Relaxed structures: amorphous Al53B35Ti12 oxide

A learned potential made each cell by melting and quenching, and DFT then relaxed it at 0 K.

A cell of the glass, with its volume free (Al21B13O61Ti5), relaxed in r2SCAN+rVV10:
100
Lattice="10.2964 0 0 0 10.2964 0 0 0 10.2964" pbc="T T T"
O 8.815 4.009 0.04
O 0.175 1.27 0.12
O 6.162 5.563 0.239
Ti 1.453 7.857 0.244
O 2.825 8.968 0.168
O 6.488 7.923 0.29
O 10.149 8.505 0.268
Al 9.268 10.085 0.308
O 1.423 5.762 0.44
Al 4.037 10.234 0.419
O 6.707 2.888 0.614
B 8.095 3.089 0.744
O 7.428 0.107 0.781
O 4.082 3.905 1.127
Al 3.302 2.253 1.317
O 8.632 2.246 1.607
B 5.96 8.221 1.602
O 4.986 9.18 1.615
O 4.725 1.286 1.677
Al 6.608 1.348 1.766
Al 0.008 1.57 1.956
Al 1.817 5.576 2.131
O 9.783 10.152 2.111
O 3.197 6.701 2.208
O 1.84 2.05 2.337
O 1.458 8.191 2.438
B 4.078 4.462 2.456
O 6.381 7.841 2.804
B 2.78 7.861 2.762
O 2.779 4.299 2.989
O 5.183 4.703 3.135
O 0.392 5.627 3.065
Al 0.103 9.008 3.251
O 6.948 0.106 3.357
O 6.663 2.331 3.386
O 9.852 2.001 3.62
O 3.472 8.629 3.665
Ti 5.355 9.302 3.722
Al 2.317 2.7 3.983
B 7.199 1.241 4.09
B 10.148 6.221 4.107
O 9.656 7.577 4.127
Al 5.607 3.448 4.237
O 0.682 10.116 4.524
O 4.054 2.653 4.552
O 4.915 0.413 4.976
O 2.585 1.036 4.99
O 1.093 3.125 5.146
B 1.922 10.123 5.145
O 7.916 1.37 5.232
O 2.945 6.306 5.154
O 5.255 8.115 5.199
Ti 10.034 1.685 5.266
O 9.9 5.655 5.342
B 3.996 1.403 5.423
O 6.57 3.686 5.648
Al 3.491 7.921 5.569
Al 8.859 7.292 5.811
O 2.35 9.15 5.933
B 3.198 5.296 5.978
O 7.782 8.742 6.014
O 7.353 6.329 6.164
Al 0.39 4.317 6.31
O 9.37 3.067 6.443
O 4.44 4.769 6.39
Al 7.672 2.672 6.592
O 9.619 0.272 6.749
O 2.215 4.621 6.702
Ti 6.214 7.807 6.738
Al 6.291 5.021 6.791
O 4.078 1.874 6.868
O 9.931 7.58 7.119
O 4.002 7.568 7.305
Al 7.971 10.029 7.28
O 6.96 1.343 7.545
B 0.43 0.171 7.575
O 1.152 1.311 7.718
Al 3.504 3.65 7.766
O 7.436 4.111 7.892
B 0.576 8.005 7.941
O 5.709 6.266 7.997
O 6.382 9.067 7.966
O 0.091 4.913 8.072
B 4.314 6.489 8.067
Al 5.295 1.501 8.161
O 0.845 9.337 8.203
O 3.532 5.576 8.726
O 1.375 7.137 8.687
O 4.943 3.177 8.803
Ti 8.726 4.979 8.845
O 2.119 3.495 9.007
Al 1.688 5.325 9.005
O 8.459 9.82 8.991
Al 1.476 1.841 9.338
O 8.032 6.573 9.398
O 5.251 0.297 9.461
Al 6.781 9.592 9.643
O 2.921 1.318 10.204
B 6.888 6.611 10.152
Al 5.484 4.012 10.274

A cell of the glass, with its volume free (Al20B14O59Ti4), relaxed in r2SCAN+rVV10:
97
Lattice="10.1551 0 0 0 10.1551 0 0 0 10.1551" pbc="T T T"
Al 7.162 3.278 0.304
O 6.884 5.248 0.346
O 1.571 8.061 0.375
Al 7.868 9.839 0.397
O 2.92 2.19 0.649
O 4.963 7.158 0.603
B 1.703 1.561 0.769
O 7.721 8.157 1.029
Al 5.071 0.886 1.095
O 5.517 2.592 1.116
Al -0.001 4.461 1.051
Al 8.027 6.406 1.104
O 4.146 4.978 1.236
Al 3.962 3.301 1.552
O 6.544 0.021 1.655
B 1.651 7.734 1.668
O 8.835 0.275 1.892
O 7.962 3.221 1.925
O 1.46 0.798 1.96
O 9.461 5.812 2.015
O 0.849 3.495 2.214
Al 4.214 6.572 2.218
O 2.537 6.996 2.341
O 0.563 8.155 2.497
Al 6.633 8.234 2.494
O 4.177 0.582 2.569
Al 0.177 9.882 2.611
B 7.59 0.349 2.679
O 6.948 6.482 2.694
O 4.938 8.106 3.01
B 7.377 2.944 3.087
O 3.268 3.016 3.124
Al 2.686 1.316 3.266
Al 0.043 6.615 3.432
O 7.34 1.53 3.491
O 7.484 9.398 3.641
Ti 1.592 3.72 3.843
O 4.535 5.591 3.825
Al 4.236 9.458 3.815
O 6.797 3.781 3.95
Al 6.349 5.446 3.995
O 0.881 5.319 4.216
O 2.608 9.929 4.236
O 10.028 9.821 4.387
O 1.433 1.938 4.517
O 9.318 7.496 4.646
B 3.784 5.546 5.046
B 9.269 8.763 4.997
O 5.33 10.008 5.095
Ti 7.424 0.566 5.251
Al 1.328 0.246 5.4
O 3.069 4.375 5.355
O 6.777 6.193 5.481
O 8.827 1.703 5.641
B 5.097 0.93 5.943
O 3.819 6.597 5.868
O 3.934 1.584 6.049
O 8.466 9.233 6.096
O 1.478 8.863 6.265
O 6.322 1.29 6.516
Al 3.692 3.243 6.574
B 7.433 5.908 6.575
O 5.261 3.927 6.742
B 9.509 1.658 6.803
O 0.65 1.161 6.906
O 7.482 4.59 7.207
O 8.262 6.703 7.309
B 1.229 8.149 7.336
B 6.253 3.927 7.626
Al 3.759 6.8 7.589
O 0.404 4.932 7.769
Al 8.491 8.462 7.786
O 2.456 3.031 7.891
O 8.879 2.045 7.959
O 2.056 7.209 7.972
O 0.07 8.145 8.089
O 4.43 8.581 8.106
O 5.576 6.655 8.157
Al 1.739 1.459 8.347
B 5.726 8.022 8.296
O 2.826 0.14 8.352
O 6.843 8.707 8.437
Ti 8.962 5.094 8.492
Al 1.961 4.581 8.646
O 3.566 5.325 8.623
B 3.961 9.764 8.808
B 8.475 1.182 8.923
O 6.169 3.558 8.912
O 8.805 9.98 8.982
Al 0.777 6.995 9.415
O 9.174 6.527 9.71
O 4.735 0.031 9.811
O 0.864 1.537 9.865
O 7.629 1.505 9.937
O 8.987 3.911 9.922
Ti 5.153 5.646 9.896
O 1.256 5.248 10.131

A cell of the glass, with its volume free (Al20B14O61Ti5), relaxed in r2SCAN+rVV10:
100
Lattice="10.4776 0 0 0 10.4776 0 0 0 10.4776" pbc="T T T"
O 9.808 5.824 0.149
O 1.675 4.017 0.2
Al 8.235 10.475 0.302
O 6.985 1.405 0.36
Al 1.141 5.724 0.386
B 7.111 2.769 0.597
O 0.55 9.236 0.769
O 4.933 10.434 0.912
Al 4.94 8.63 1.139
O 9.452 0.897 1.204
O 1.693 1.177 1.5
O 7.918 3.242 1.54
O 7.726 9.312 1.511
Al 1.711 2.837 1.638
Al 1.744 8.144 1.575
O 4.275 2.075 1.765
Al 9.525 6.508 1.782
O 0.837 6.599 1.941
B 4.859 0.823 2.005
O 3.464 8.213 2.006
Al 0.429 0.156 2.074
O 0.049 3.275 2.262
B 7.341 8.289 2.253
Al 8.982 2.129 2.368
O 5.977 8.051 2.481
O 8.302 7.345 2.686
B 4.049 2.855 2.879
O 9.296 5.163 2.942
O 1.178 9.23 2.991
O 2.793 3.413 3.068
B 10.363 4.34 3.071
O 5.31 0.492 3.241
O 10.046 0.973 3.538
Ti 4.327 7.646 3.743
O 7.847 1.525 3.754
O 5.04 3.034 3.783
O 4.368 5.884 3.841
B 8.824 0.533 4.037
O 0.77 4.643 4.04
O 7.009 5.216 4.084
B 1.79 9.284 4.269
Al 8.501 6.065 4.358
O 2.696 10.389 4.437
O 2.558 7.971 4.519
O 8.552 9.799 4.495
Ti 5.967 1.464 4.74
Ti 5.539 4.69 4.786
O 10.332 6.882 4.798
Al 2.253 4.041 4.982
O 5.245 8.317 5.094
B 0.232 5.486 5.191
O 7.998 7.376 5.413
Al 9.346 8.576 5.419
O 0.713 9.155 5.365
B 3.173 0.291 5.634
O 1.537 2.631 5.718
O 9.488 4.877 5.651
Al 1.414 7.386 5.721
O 6.362 3.124 5.761
O 4.319 1.073 5.893
O 3.759 4.313 5.894
O 1.48 5.57 5.895
Al 6.415 7.51 6.093
O 7.008 1.033 6.239
O 5.742 5.873 6.335
B 7.247 2.366 6.546
B 0.835 2.314 6.815
O 2.605 10.42 6.842
O 0.262 1.099 7.05
O 9.404 9.031 7.139
O 8.171 2.906 7.337
Al 9.35 4.162 7.296
Ti 0.73 9.845 7.322
Ti 4.238 5.329 7.362
O 1.385 7.81 7.409
O 6.652 8.274 7.619
O 0.45 3.382 7.745
Al 3.851 1.059 7.798
O 4.015 7.243 7.842
O 2.752 2.253 8.407
O 2.501 5.265 8.406
O 9.177 5.453 8.373
O 5.084 4.297 8.491
Al 8.192 8.856 8.494
Al 2.411 7.069 8.594
Al 5.168 8.446 8.57
O 4.594 10.134 8.63
O 5.344 1.97 8.793
Al 1.905 3.647 8.841
O 1.332 9.742 9.073
B 5.614 3.263 9.194
B 9.095 6.26 9.422
O 7.13 9.955 9.421
O 8.529 7.451 9.523
O 9.497 9.885 9.573
Al 5.758 0.504 9.765
B 0.306 9.63 9.948
O 5.189 7.862 10.16
O 6.364 3.611 10.273
O 2.002 7.132 10.294

A cell of the glass, with its volume free (Al21B13O61Ti5), relaxed in r2SCAN+rVV10:
100
Lattice="10.2729 0 0 0 10.2729 0 0 0 10.2729" pbc="T T T"
Al 7.274 4.692 0.107
O 9.571 8.789 0.077
O 9.676 1.223 0.197
B 6.626 9.919 0.16
Al 2.098 3.516 0.302
Al 2.665 8.491 0.326
Al 4.351 5.685 0.373
O 8.422 3.288 0.545
O 5.78 3.661 0.475
O 3.416 2.236 0.594
B 9.035 2.209 0.978
O 3.648 7.149 0.966
O 3.865 9.586 1.199
Ti 0.358 10.019 1.35
O 6.567 9.736 1.472
Al 3.282 0.899 1.668
O 1.42 8.539 1.754
O 7.169 5.189 1.876
O 10.062 6.333 1.854
O 1.548 0.909 2.014
O 1.762 3.713 2.087
Al 5.824 4.094 2.203
O 4.379 5.144 2.258
O 9.251 1.942 2.372
Al 5.192 9.443 2.582
Al 8.595 5.785 2.674
Al 3.915 7.081 2.741
O 4.602 0.958 2.888
Al 0.958 7.236 2.859
O 5.653 7.558 2.884
O 9.6 9.647 2.978
O 2.396 6.303 3.216
O 6.528 3.003 3.331
Ti 0.407 3.182 3.284
Al 2.852 4.562 3.317
O 9.151 4.27 3.54
O 7.912 7.093 3.575
O 3.645 8.63 3.739
Al 9.196 0.875 3.882
B 6.643 7.362 3.852
O 3.897 3.353 4.049
Ti 5.892 1.359 4.146
B 9.713 8.906 4.238
O 0.149 7.791 4.296
O 6.113 9.775 4.262
O 0.411 1.746 4.399
Al 7.819 3.47 4.465
O 1.392 4.256 4.473
O 7.939 1.701 4.863
B 3.143 9.191 4.92
O 2.021 9.895 4.982
B 3.771 2.551 5.153
O 6.278 7.363 5.239
O 9.115 9.728 5.194
O 4.974 1.874 5.541
O 7.422 4.652 5.573
O 3.005 5.297 5.709
O 2.656 2.26 5.801
B 1.828 4.597 5.781
Al 1.437 1.028 5.885
Al 5.817 8.989 5.948
O 4.002 9.071 6.082
Al 6.609 5.91 6.339
Al 8.471 0.531 6.671
B 3.788 5.94 6.667
O 10.122 1.295 6.768
O 6.727 10.248 6.805
O 1.181 4.292 6.866
O 5.034 5.503 6.873
O 3.246 7.052 7.257
B 3.942 8.245 7.489
O 1.822 0.381 7.626
O 7.589 2.085 7.601
O 7.571 6.639 7.686
O 5.385 8.171 7.686
Al 6.084 1.203 8.001
B 8.204 3.165 8.146
O 4.78 2.269 8.199
O 9.807 5.763 8.24
O 9.051 10.008 8.333
O 9.518 3.028 8.398
Al 0.534 4.233 8.426
O 7.616 4.378 8.495
B 8.427 5.77 8.506
Ti 0.306 1.296 8.63
O 3.341 9.004 8.615
B 2.319 9.917 8.626
Al 6.469 7.408 8.882
O 1.459 2.618 9.122
B 8.722 9.213 9.397
O 7.322 8.832 9.604
O 6.246 0.667 9.676
Al 4.515 2.978 9.702
O 3.444 4.463 9.818
O 1.503 7.345 9.75
O 5.821 6.127 9.858
O 8.317 6.145 9.92
O 1.694 10.057 9.858
O 0.831 4.753 10.129
Ti 0.081 6.462 10.125

A cell of the glass, with its volume free (Al20B14O59Ti4), relaxed in r2SCAN+rVV10:
97
Lattice="10.2966 0 0 0 10.2966 0 0 0 10.2966" pbc="T T T"
O 3.236 0.368 0.015
B 4.571 0.922 0.186
O 8.068 0.874 0.32
O 4.011 5.681 0.495
O 0.019 2.79 0.698
B 6.758 4.167 0.822
O 0.769 9.49 0.883
O 5.42 0.282 1.016
Al 7.034 9.717 1.228
Al 8.893 2.104 1.387
B 4.918 5.749 1.441
O 1.09 5.049 1.502
O 0.266 7.246 1.468
O 3.151 8.422 1.55
O 7.457 3.213 1.593
Al 1.619 3.378 1.577
O 5.922 4.849 1.676
B 0.071 5.866 1.709
Ti 2.287 10.097 1.736
O 2.119 1.69 2.053
O 9.133 5.494 2.146
O 8.622 9.747 2.205
B 3.411 7.351 2.315
Al 10.078 8.772 2.327
O 4.782 6.79 2.368
O 6.226 8.945 2.804
O 9.321 1.625 2.994
O 7.085 1.019 3.063
O 4.908 2.139 3.07
Al 6.566 2.724 3.089
O 2.718 3.817 3.076
O 2.549 6.739 3.112
B 8.509 0.516 3.277
O 1.014 9.569 3.348
O 3.427 0.073 3.451
Al 3.174 2.124 3.467
Ti 5.34 0.191 3.559
Al 8.549 6.201 3.568
Al 5.912 7.472 3.74
O 9.12 7.886 3.766
Al 2.453 5.266 4.04
O 6.865 6.015 3.964
B 8.374 8.801 4.533
O 0.851 5.078 4.587
O 8.647 10.118 4.572
O 6.776 3.361 4.743
O 4.616 7.972 4.752
Ti 1.839 9.908 4.933
O 2.348 1.595 5.073
O 8.945 5.454 5.103
O 5.539 0.736 5.243
B 3.453 7.445 5.177
O 7.228 8.288 5.163
O 3.397 6.018 5.444
O 2.405 8.271 5.428
B 0.009 5.561 5.496
O 4.003 3.11 5.561
Al 7.277 4.934 5.558
Al 5.637 2.418 5.75
B 3.07 2.227 6.063
O 0.795 10.157 6.379
O 9.835 2.451 6.624
O 6.015 5.416 6.598
B 7.042 8.302 6.576
O 0.322 6.143 6.654
Al 4.401 5.783 6.976
O 8.226 4.185 7.118
O 5.934 8.851 7.1
Al 10.069 0.868 7.349
B 9.448 3.531 7.301
O 8.063 7.876 7.307
O 3.035 1.968 7.41
O 5.826 2.731 7.484
B 4.644 8.611 7.484
O 4.144 7.368 7.642
O 3.906 9.768 7.667
O 3.786 4.604 8.198
O 10.273 4.135 8.346
Al 0.201 6.029 8.333
Al 4.255 2.873 8.36
Al 7.154 3.491 8.357
O 8.812 10.262 8.448
Ti 2.447 0.046 8.572
O 0.854 1.297 8.706
O 8.315 2.236 8.766
Al 8.366 8.454 8.916
O 1.687 8.859 8.884
O 9.737 7.38 9.214
B 8.339 0.992 9.291
Al 0.746 2.88 9.413
O 1.61 6.265 9.375
Al 2.883 5.125 9.66
O 4.804 2.07 9.802
O 6.843 4.364 9.807
O 2.27 3.503 10.08
Al 0.936 7.862 10.149
O 7.331 8.585 10.254

A cell of the glass, with its volume free (Al21B13O61Ti5), relaxed in r2SCAN+rVV10:
100
Lattice="10.2576 0 0 0 10.2576 0 0 0 10.2576" pbc="T T T"
O 4.778 6.225 0.112
B 1.16 8.831 0.302
O 3.711 0.573 0.369
O 1.789 7.591 0.366
B 4.669 1.454 0.626
O 9.298 6.941 0.741
O 1.067 1.697 0.975
Al 8.936 10.002 1.091
O 0.259 9.159 1.251
O 7.477 8.976 1.352
O 6.903 3.209 1.52
O 9.847 3.304 1.49
O 5.559 1.068 1.66
O 4.696 8.423 1.734
Ti 5.164 6.753 1.806
O 1.826 5.176 1.932
Ti 0.833 6.601 1.901
B 0.656 2.5 1.996
Al 5.92 9.601 1.957
Al 8.299 7.424 2.192
Al 8.384 2.731 2.299
O 8.653 0.972 2.374
O 4.016 3.17 2.453
O 6.851 6.469 2.591
Al 5.629 2.687 2.767
Al 2.583 3.844 3.029
O 1.255 2.716 3.147
O 9.666 6.101 3.056
O 2.056 7.638 3.252
O 8.808 8.694 3.322
O 4.487 6.149 3.413
O 6.305 9.492 3.713
Al 7.84 0.22 3.793
B 1.839 8.9 3.898
O 6.75 1.735 3.998
O 8.451 3.34 3.979
O 6.132 3.948 4.034
O 2.919 9.721 4.187
Al 6.187 5.812 4.303
O 0.648 9.252 4.35
Al 9.192 4.913 4.361
Al 3.039 6.585 4.409
O 2.508 4.82 4.504
B 9.552 8.816 4.519
B 7.077 3.01 4.638
B 6.053 8.821 4.965
O 6.551 7.553 5.137
B 1.35 5.149 5.238
O 7.812 5.537 5.214
O 8.838 10.076 5.16
B 3.13 0.244 5.309
O 3.62 1.53 5.257
O 0.25 4.434 5.375
O 9.412 7.738 5.482
O 1.462 6.475 5.57
O 3.835 7.326 5.765
O 5.238 5.429 5.9
O 5.492 9.53 5.931
O 6.925 2.94 6.16
Al 7.986 6.972 6.387
B 3.995 2.113 6.476
B 4.561 6.49 6.508
O 2.939 10.021 6.603
Al 0.465 7.372 6.758
Al 6.366 4.472 6.892
Al 9.106 9.8 6.863
O 3.549 3.252 6.971
O 0.437 9.179 7.18
O 4.917 1.386 7.306
O 7.865 8.608 7.351
O 8.457 1.017 7.495
Al 6.712 1.479 7.501
Al 4.682 9.782 7.484
O 7.19 5.853 7.613
O 9.454 6.611 7.694
O 4.661 6.611 7.873
O 1.843 7.324 7.942
Al 2.082 9.125 7.905
B 6.998 8.773 8.442
O 6.264 9.954 8.42
O 5.523 4.208 8.5
O 3.713 8.848 8.624
Al 3.753 3.54 8.742
B 8.612 1.484 8.915
O 9.729 2.427 8.944
O 7.315 2.276 9.012
Al 6.023 6.119 9.015
O 2.86 5.06 9.122
Ti 3.122 6.805 9.143
O 2.248 2.534 9.199
O 6.866 7.723 9.293
Ti 8.817 6.075 9.374
O 1.46 9.761 9.542
O 10.241 4.99 9.596
O 8.779 0.437 9.806
Ti 0.578 3.326 9.859
Al 6.488 3.485 10.019
O 7.314 5.132 10.015
Al 2.177 1.023 10.102
O 4.836 2.625 10.15
